Relaxed surfaces of Y3La3Al3LiSe14 (P3)

Miller indices refer to the conventional cell with roughly a = 10.3 Å, c = 6.3 Å. A slab's termination, or an adsorbate's site, needn't be the most stable one. Unless it was free, the lattice is the bulk crystal's, which may come from another functional.

A (02-21) slab (9 Al, 9 La, 3 Li, 42 Se and 9 Y atoms), relaxed in r2SCAN+rVV10 with the first 24 atoms held:
72
Lattice="10.2386 0 0 -5.1193 15.6708 0 0 0 25.9581" pbc="T T F"
Se 1.907 3.957 11.537
Se 1.736 7.626 11.476
Al 0 5.677 11.604
Se 3.323 13.154 11.597
Se -1.915 7.451 11.731
Se 8.49 3.802 11.764
Se -3.112 12.948 11.898
La 2.738 10.376 12.492
Al 5.119 1.862 12.571
Se 3.149 0.542 12.723
Se -0.159 10.998 12.696
La -3.037 10.082 12.92
Se 6.86 0.317 13.051
Y -0.352 13.836 13.127
La 0.3 2.072 13.174
Al 5.119 13.163 13.157
Y 3.086 5.829 13.377
Li 0 8.231 13.356
Se 5.119 3.823 13.916
Y 7.504 5.484 13.879
Se 5.349 7.575 13.892
Se 0.179 5.75 14.21
Se 4.909 11.187 14.464
Se 5.119 15.095 14.483
Se 3.463 7.475 7.739
Se -3.2 14.436 7.908
Se 1.911 2.287 7.969
Se 3.483 14.264 8.004
Se 8.405 2.084 8.135
Se 7.274 7.434 8.145
Al 0.056 0.375 8.165
La 2.842 4.977 8.924
Se -0.063 5.618 9.059
La 7.317 4.67 9.222
Al 5.193 7.721 9.294
Se -2.098 10.731 9.383
Y -0.493 8.406 9.501
Se 1.645 10.465 9.454
La 5.418 12.49 9.456
Li 0.076 2.922 9.618
Y 2.931 0.452 9.842
Al -0.136 11.789 10.008
Y 7.555 0.118 10.084
Se 5.33 2.178 10.175
Se -0.009 14.133 10.259
Se 0.14 0.444 10.732
Se 5.032 5.809 10.808
Se 5.072 9.692 10.752
Se 8.431 2.91 15.305
Se 1.853 9.296 15.338
Se -1.765 9.041 15.42
Se -1.945 12.926 15.358
Se 1.658 12.976 15.351
Al 0.004 10.922 15.564
Se 1.952 2.578 15.764
La 7.732 0.166 16.024
Al 5.142 7.254 16.252
Se 3.118 5.947 16.401
Y 4.609 3.494 16.546
Se 6.758 5.581 16.74
La -3.244 15.381 16.71
La 0.256 7.069 16.785
Y 3.444 11.231 16.803
Al -0.105 2.993 17.042
Se 4.91 0.669 17.055
Y -2.97 10.997 17.11
Li -0.108 13.498 17.126
Se 5.137 9.16 17.701
Se 5.384 12.918 17.859
Se -0.242 11.038 18.021
Se 9.776 0.877 18.101
Se 0.015 4.827 18.456

A (2-1-11) slab (9 Al, 9 La, 3 Li, 42 Se and 9 Y atoms), relaxed in r2SCAN+rVV10 with the first 26 atoms held:
72
Lattice="12.1065 0 0 -0.8819 12.0743 0 0 0 28.3198" pbc="T T F"
Se 4.124 11.837 11.92
Se 0.012 1.789 12.205
Se 7.004 3.194 12.475
Se 4.152 5.582 12.591
Al 10.569 11.369 12.612
Se 10.314 4.888 13.023
Al 3.107 7.684 12.979
Se 9.927 8.926 13.078
La 1.427 4.364 13.184
Se 0.901 10.897 13.425
Y 9.443 2.071 13.588
La 7.142 9.75 13.698
Se 0.935 7.227 13.834
Se 3.494 2.411 14.225
Se 7.175 6.525 14.208
Se 4.358 9.029 14.434
Li 0.998 1.073 14.536
Se 7.14 0.344 14.865
Y 5.707 4.118 14.906
Al 9.183 5.537 15.011
La 3.367 11.748 15.095
Se 9.92 11.991 15.066
Y -0.638 9.422 15.456
Se 0.402 3.533 15.845
Se 8.453 3.471 15.932
Se 3.46 5.497 16.217
Se 4.866 8.178 7.851
Se 7.813 9.985 8.23
Se 0.657 1.588 8.547
Al 7.101 7.666 8.787
Se 6.646 5.262 8.932
Se 6.804 0.921 8.97
La 9.851 0.501 9.055
Se 9.617 7.144 9.524
La 3.914 5.989 9.684
Y 5.32 10.277 9.653
Al 11.861 3.225 9.9
Se 9.555 3.315 9.859
Se 0.951 5.234 10.288
Se 11.271 10.73 10.274
Se 3.647 2.828 10.36
Li 8.872 9.361 10.473
Se 2.762 8.627 10.782
Y 2.192 0.488 10.894
Al 5.731 1.8 10.887
La -0.173 7.915 11.119
Se 6.504 8.237 11.229
Y 8.084 5.613 11.298
Se 8.223 11.902 11.86
Se 10.522 6.854 16.425
Al 2.739 2.999 16.562
Se 7.465 9.328 16.73
Se 1.965 0.38 16.862
La 4.784 8.007 17.145
Al 6.585 11.558 17.086
Se 1.639 8.406 17.327
Se 5.271 2.472 17.441
La 11.384 1.424 17.742
Y 0.55 5.635 17.932
Se 4.422 10.899 17.945
Se 10.553 10.291 18.124
Li 4.377 4.616 18.441
Y 9.158 7.856 18.569
La 7.853 3.497 18.746
Se 8.65 0.664 18.752
Se 6.703 6.261 18.827
Y 3.476 0.747 19.031
Se 2.148 3.33 19.03
Se 10.6 3.98 19.108
Al 0.409 9.368 19.181
Se 11.535 7.331 20.04
Se 1.373 10.993 20.581

A (11-21) slab (9 Al, 9 La, 3 Li, 42 Se and 9 Y atoms), relaxed in r2SCAN+rVV10 with the first 28 atoms held:
72
Lattice="12.1065 0 0 -0.8819 12.0743 0 0 0 27.7612" pbc="T T F"
Se 9.344 8.299 11.832
Se 2.537 7.07 11.917
Li 10.227 11.001 12.018
Se 5.434 4.652 12.05
Se 11.791 1.437 12.408
Al 6.371 2.512 12.493
Se 11.224 5.272 12.513
Y 8.128 5.828 12.664
La 0.006 8.133 13.047
Se 7.596 11.271 13.078
Y 2.366 0.524 13.214
Se 8.573 3.015 13.235
Se 6.145 7.931 13.559
Se 2.335 3.627 13.756
Se 5.102 1.147 13.97
Al 8.432 9.071 14.107
Se 2.383 9.964 14.338
La 3.781 6.135 14.444
Al 0.34 4.707 14.473
Y 5.22 10.551 14.532
Se 10.688 10.149 14.697
La 10.173 0.749 14.958
Se 9.233 6.836 15.2
Se 0.993 6.754 15.494
Se 5.896 4.59 15.845
Se 11.196 3.362 15.929
Li 6.779 7.293 16.03
Se 1.987 0.943 16.063
Li 1.667 2.704 7.609
Se 1.476 0.107 7.776
Se 9.098 8.656 8.085
Se 3.343 4.408 8.316
Se 2.568 9.128 8.331
Y -0.331 9.711 8.82
Se 11.739 3.032 9.057
La 3.189 11.838 9.233
Y 5.779 4.591 9.38
Se -0.012 6.994 9.512
Al 9.796 6.961 9.485
Se 5.807 7.411 9.528
Se 9.489 11.784 9.598
Se 8.614 4.951 9.879
Al 0.542 0.914 9.964
Se 6.716 1.747 10.13
Al 3.741 8.365 10.256
La 7.309 9.853 10.343
Y 9.641 2.275 10.708
Se 2.809 1.782 10.782
La 1.562 4.504 10.796
Se 0.6 10.59 11.258
Se 4.494 10.384 11.375
Se 7.467 9.913 16.323
Al 1.922 10.797 16.533
Se 7.85 1.576 16.716
Y 4.866 2.202 16.915
Y 10.188 8.776 17.197
Se 4.148 11.372 17.234
Se 4.054 7.438 17.379
La 8.689 4.443 17.603
Se 10.106 11.787 17.823
Se 2.617 4.099 18.056
Al 5.377 5.491 18.067
Se 0.76 9.436 18.076
Y 1.409 6.638 18.152
La 0.363 2.245 18.286
Se 10.865 6.435 18.641
Al 9.01 0.798 18.723
Se 7.315 6.89 18.72
La 5.92 9.476 18.743
Se 5.986 3.522 19.198
Se 9.97 2.785 19.686
Se 7.035 11.526 20.274

A (0001) slab (6 Al, 6 La, 2 Li, 28 Se and 6 Y atoms), relaxed in r2SCAN+rVV10 with the first 18 atoms held:
48
Lattice="10.2386 0 0 -5.1193 8.8669 0 0 0 29.4894" pbc="T T F"
Y 7.153 1.376 12.475
Y 2.734 1.985 12.475
Y 5.471 5.506 12.475
Se -0.179 2.108 12.881
Se 3.384 7.658 12.881
Se -3.205 7.968 12.881
Se 4.89 0.813 14.206
Se 7.09 3.828 14.206
Se 3.378 4.226 14.206
Se 0 5.911 14.281
Li 0 0 14.444
Al 5.119 2.956 15.209
La -0.3 3.334 15.723
La 2.382 6.94 15.723
La -2.082 7.459 15.723
Se 8.331 0.917 16.351
Se 1.748 1.193 16.351
Se 5.278 6.756 16.351
Se 0 5.911 7.997
La -0.152 3.358 9.552
La 2.287 7.056 9.552
La -2.135 7.32 9.552
Se 8.331 0.992 9.846
Se 1.813 1.156 9.846
Se 5.214 6.719 9.846
Se 1.888 4.664 11.132
Se -2.024 4.899 11.132
Se 0.136 8.17 11.132
Se 5.119 2.956 11.153
Al 0 0 11.28
Al 0 5.911 11.972
Se 5.119 2.956 17.597
Se 1.816 4.647 17.561
Se -2.003 4.971 17.561
Se 0.187 8.116 17.561
Al 0 0 17.88
Al 0 5.911 18.209
Y 7.251 1.407 18.98
Y 2.712 1.884 18.98
Y 5.395 5.576 18.98
Se -0.171 2.106 19.338
Se 3.381 7.666 19.338
Se -3.21 7.962 19.338
Li 0 0 20.696
Se 4.951 0.73 20.709
Se 7.131 3.923 20.709
Se 3.276 4.215 20.709
Al 5.119 2.956 21.167

A (20-21) slab (9 Al, 9 La, 3 Li, 42 Se and 9 Y atoms), relaxed in r2SCAN+rVV10 with the first 29 atoms held:
72
Lattice="10.2386 0 0 5.1193 15.6708 0 0 0 26.4633" pbc="T T F"
Se 12.153 11.761 11.332
Se 8.498 5.409 11.512
Li 10.239 13.558 11.476
Se 6.867 0.134 11.571
Se 8.503 11.585 11.588
Se 1.971 5.184 11.84
Se 8.331 15.649 11.798
Y 7.854 2.713 12.38
Se 4.94 3.118 12.509
Al 5.119 9.818 12.494
Se 3.112 8.567 12.746
Y 2.033 2.369 12.883
Se 6.916 8.36 13.046
Al 10.239 5.517 13.127
La 4.82 6.155 13.106
Y 10.59 10.033 13.132
Al 5.119 0.66 13.378
La 13.276 13.816 13.36
Se 5.119 11.751 13.82
La 7.501 13.522 13.788
Se 5.33 15.654 13.835
Se 10.009 3.477 14.326
Se 10.398 13.936 14.295
Se 10.239 7.478 14.472
Se 7.034 1.417 14.988
Li 5.119 3.214 15.131
Se 3.384 1.241 15.243
Se 6.867 5.461 15.227
Se 8.498 10.736 15.167
Li 10.385 8.795 7.216
Se 12.181 10.48 7.902
Se 11.218 6.54 7.999
Se 13.36 15.448 7.966
Se 8.386 10.241 8.069
Se 7.137 15.176 8.19
Se 10.126 13.362 8.794
Y 12.957 12.964 9.031
Se 3.053 3.045 9.055
La 4.867 0.616 9.267
Y 7.305 12.586 9.341
Al 15.318 15.611 9.316
Se 6.897 2.915 9.387
Al 10.297 10.905 9.528
Y 10.795 4.437 9.624
La 2.774 8.244 9.727
Al 4.967 4.002 9.978
Se 5.118 6.36 10.032
Se 5.256 10.174 10.084
La 7.51 8.229 10.184
Se 4.985 13.669 10.725
Se 10.193 1.922 10.798
Se 10.327 8.685 10.756
Se 3.313 5.415 15.514
Se 12.191 10.608 15.516
Y 7.934 8.027 16.223
Al 5.128 15.294 16.22
Y 12.11 7.731 16.548
Se 13.369 13.973 16.508
La 4.687 11.416 16.632
Y 10.771 15.158 16.638
Se 6.721 13.597 16.724
Se 4.809 8.396 16.812
Al 10.196 11.068 16.867
Al 5.41 5.796 17.138
La 2.313 3.261 17.244
La 8.353 3.854 17.178
Se 10.199 1.488 17.702
Se 10.794 5.441 17.821
Se 5.205 3.449 17.955
Se 10.008 8.971 18
Se 10.204 13.015 18.165
Se 7.29 6.393 18.5
